Relaxed structures: Al0.0625Ga0.9375As0.5625Sb0.4375/In0.4375Ga0.5625As0.75Sb0.25 on InP(001)

Each layer is strained to the substrate's lattice, and an alloy is one quasirandom cell.

A superlattice of the two layers (Al2As33Ga36In10Sb15), relaxed in r2SCAN:
96
Lattice="8.3226 0 0 0 8.3226 0 0 0 35.5267" pbc="T T T"
Ga 4.275 4.073 0.734
Ga 8.213 4.193 0.708
Al 8.278 8.32 0.819
Ga 4.212 0.088 0.87
As 2.08 0.039 2.167
As 6.249 0.011 2.249
Sb 2.085 4.146 2.182
As 6.24 4.161 2.224
Ga 6.254 2.065 3.642
Ga 6.167 6.262 3.593
Ga 2.171 6.364 3.602
Ga 2.065 1.98 3.688
As 4.167 2.043 5.027
As 4.168 6.295 5.04
As 8.314 2.023 5.069
Sb 0.007 6.276 5.094
Ga 4.157 4.163 6.327
Ga 4.171 0.017 6.508
Ga 0.007 4.034 6.456
Ga 8.314 0.104 6.628
As 2.116 0.046 7.971
As 6.205 0.044 7.959
Sb 2.123 4.132 7.958
Sb 6.203 4.132 7.953
Ga 2.083 6.339 9.387
Ga 6.236 6.357 9.367
Ga 2.193 2 9.499
Ga 6.133 1.978 9.48
As 4.174 2.029 10.969
Sb 8.313 2.039 10.965
Sb 4.171 6.268 10.959
Sb 8.308 6.288 10.964
Ga 4.238 4.044 12.399
Ga 4.153 0.091 12.482
Ga 8.217 4.157 12.498
Al 0.011 0.007 12.621
As 2.127 0.033 13.936
As 6.198 0.031 13.871
As 6.193 4.119 13.931
Sb 2.104 4.131 13.951
Ga 6.132 6.287 15.224
Ga 6.22 2.016 15.35
Ga 2.208 6.355 15.369
Ga 2.092 1.967 15.467
Sb 8.278 6.334 16.734
As 8.28 1.93 16.762
As 4.196 1.966 16.807
As 4.225 6.355 16.772
In 4.269 4.172 18.246
In 8.203 4.043 18.269
Ga 4.21 8.313 18.301
Ga 8.271 0.062 18.361
As 2.092 8.294 19.669
As 6.225 0.027 19.795
Sb 2.071 4.229 19.881
As 6.24 4.131 19.971
Ga 6.306 6.291 21.22
Ga 6.215 2.032 21.313
Ga 1.997 6.415 21.258
In 2.128 1.948 21.405
As 8.305 6.372 22.68
As 8.204 1.97 22.759
Sb 4.162 6.271 22.759
As 4.299 2.058 22.88
Ga 8.267 0 24.199
In 8.295 4.178 24.193
Ga 4.21 0.067 24.291
Ga 4.207 4.094 24.287
As 2.061 0.056 25.538
As 2.167 4.081 25.664
As 6.257 8.274 25.658
As 6.172 4.212 25.786
In 2.105 6.272 27.083
Ga 6.224 6.303 27.095
In 2.088 2.015 27.309
In 6.232 2.013 27.301
Sb 8.225 6.33 28.746
Sb 4.264 6.357 28.795
As 4.169 1.953 28.932
As 8.313 1.955 28.881
In 8.196 4.084 30.349
Ga 8.295 0.048 30.415
In 4.291 4.107 30.396
Ga 4.185 0.044 30.482
As 2.048 8.285 31.821
As 6.272 0.044 31.888
Sb 2.058 4.249 31.978
As 6.269 4.123 32.099
Ga 6.327 6.305 33.312
Ga 6.268 2.023 33.429
Ga 1.967 6.397 33.411
In 2.059 1.979 33.513
Sb 4.183 6.301 34.838
As 4.288 2.027 34.908
As 8.272 6.313 34.853
As 8.194 2.046 34.968
